Relaxed surfaces of V10Cu7Mg (C2/m)

Miller indices refer to the conventional cell with roughly a = 8.6 Å, b = 8.6 Å, c = 13.1 Å, beta = 99.5°. A slab's termination, or an adsorbate's site, needn't be the most stable one. Unless it was free, the lattice is the bulk crystal's, which may come from another functional.

A (001) slab (14 Cu, 2 Mg and 20 V atoms), relaxed in RPBE:
36
Lattice="6.0985 0 0 -0.0131 6.0985 0 0 0 26.3096" pbc="T T F"
Mg 4.564 1.531 7.076
Cu 1.478 1.6 7.459
Cu 1.552 4.537 7.465
Cu 4.488 4.617 7.459
Cu 3.005 0.063 8.737
Cu 6.029 3.094 8.737
Cu -0.01 6.095 8.718
Cu 3.066 3.026 8.756
V 4.565 1.531 10.309
V 1.485 1.553 10.272
V 1.502 4.587 10.275
V 4.536 4.61 10.272
V 3.024 0.02 11.636
V 6.083 0.016 11.636
V 3.022 3.07 11.637
V 6.072 3.074 11.636
V 1.501 1.545 13.155
V 4.55 1.545 13.155
V 1.494 4.595 13.155
V 4.543 4.595 13.155
V 3.028 0.016 14.673
V 6.078 0.02 14.673
V 3.017 3.075 14.673
V 6.076 3.07 14.673
V 1.516 1.538 16.038
V 4.535 1.56 16.001
V 1.486 4.603 16.035
V 4.551 4.579 16.038
Cu 6.033 0.065 17.554
Cu -0.003 3.028 17.573
Cu 2.998 3.094 17.592
Cu 3.058 6.095 17.573
Cu 1.436 4.652 18.844
Cu 1.523 1.49 18.85
Cu 4.598 4.572 18.85
Mg 4.535 1.56 19.234

A (001) slab with O added as an adsorbate (14 Cu, 2 Mg, 1 O and 20 V atoms), relaxed in RPBE with the first 24 atoms held:
37
Lattice="6.0985 0 0 -0.0131 6.0985 0 0 0 26.3096" pbc="T T F"
Mg 4.564 1.531 5.826
Cu 1.478 1.6 6.209
Cu 1.552 4.537 6.215
Cu 4.488 4.617 6.209
Cu 3.005 0.063 7.487
Cu 3.066 3.026 7.506
Cu 6.029 3.094 7.487
Cu -0.01 6.095 7.468
V 1.485 1.553 9.022
V 1.502 4.587 9.025
V 4.536 4.61 9.022
V 4.565 1.531 9.059
V 3.024 0.02 10.386
V 6.083 0.016 10.386
V 3.022 3.07 10.387
V 6.072 3.074 10.386
V 1.501 1.545 11.905
V 4.55 1.545 11.905
V 1.494 4.595 11.905
V 4.543 4.595 11.905
V 3.028 0.016 13.423
V 6.078 0.02 13.423
V 3.017 3.075 13.423
V 6.076 3.07 13.423
V 4.544 1.506 14.743
V 1.552 1.542 14.805
V 1.512 4.582 14.787
V 4.568 4.648 14.772
Cu 0.108 0.047 16.297
Cu 5.954 3.039 16.251
Cu 3.149 3.096 16.279
Cu 2.975 0.001 16.418
Cu 1.477 1.736 17.549
Cu 1.395 4.39 17.568
Cu 4.672 4.597 17.671
Mg 4.659 1.649 18.061
O 3.708 6.092 18.35

A (001) slab with O added as an adsorbate (14 Cu, 2 Mg, 1 O and 20 V atoms), relaxed in RPBE with the first 24 atoms held:
37
Lattice="6.0985 0 0 -0.0131 6.0985 0 0 0 26.3096" pbc="T T F"
Mg 4.564 1.531 5.826
Cu 1.478 1.6 6.209
Cu 1.552 4.537 6.215
Cu 4.488 4.617 6.209
Cu 3.005 0.063 7.487
Cu 3.066 3.026 7.506
Cu 6.029 3.094 7.487
Cu -0.01 6.095 7.468
V 1.485 1.553 9.022
V 1.502 4.587 9.025
V 4.536 4.61 9.022
V 4.565 1.531 9.059
V 3.024 0.02 10.386
V 6.083 0.016 10.386
V 3.022 3.07 10.387
V 6.072 3.074 10.386
V 1.501 1.545 11.905
V 4.55 1.545 11.905
V 1.494 4.595 11.905
V 4.543 4.595 11.905
V 3.028 0.016 13.423
V 6.078 0.02 13.423
V 3.017 3.075 13.423
V 6.076 3.07 13.423
V 1.476 1.528 14.79
V 4.586 1.509 14.756
V 1.473 4.615 14.779
V 4.56 4.62 14.79
Cu 3.058 3.034 16.186
Cu 3.007 0.037 16.296
Cu 6.055 3.091 16.296
Cu 0 6.085 16.434
Cu 1.507 1.638 17.643
Cu 1.585 4.503 17.642
Cu 4.451 4.588 17.643
Mg 4.509 1.586 18.021
O 3.106 2.986 18.318

A (001) slab with CO added as an adsorbate (1 C, 14 Cu, 2 Mg, 1 O and 20 V atoms), relaxed in RPBE with the first 24 atoms held:
38
Lattice="6.0985 0 0 -0.0131 6.0985 0 0 0 26.3096" pbc="T T F"
Mg 4.564 1.531 5.826
Cu 1.478 1.6 6.209
Cu 1.552 4.537 6.215
Cu 4.488 4.617 6.209
Cu 3.005 0.063 7.487
Cu 3.066 3.026 7.506
Cu 6.029 3.094 7.487
Cu -0.01 6.095 7.468
V 1.485 1.553 9.022
V 1.502 4.587 9.025
V 4.536 4.61 9.022
V 4.565 1.531 9.059
V 3.024 0.02 10.386
V 6.083 0.016 10.386
V 3.022 3.07 10.387
V 6.072 3.074 10.386
V 1.501 1.545 11.905
V 4.55 1.545 11.905
V 1.494 4.595 11.905
V 4.543 4.595 11.905
V 3.028 0.016 13.423
V 6.078 0.02 13.423
V 3.017 3.075 13.423
V 6.076 3.07 13.423
V 1.503 1.545 14.792
V 4.547 1.543 14.769
V 1.492 4.594 14.801
V 4.545 4.598 14.822
Cu 3.078 3.097 16.3
Cu 6.015 3.092 16.299
Cu 3.057 6.091 16.306
Cu 6.024 6.097 16.305
Cu 1.503 1.56 17.511
Cu 1.49 4.577 17.548
Cu 4.547 4.597 17.777
Mg 4.548 1.542 17.926
C 4.54 4.598 19.626
O 4.536 4.598 20.787
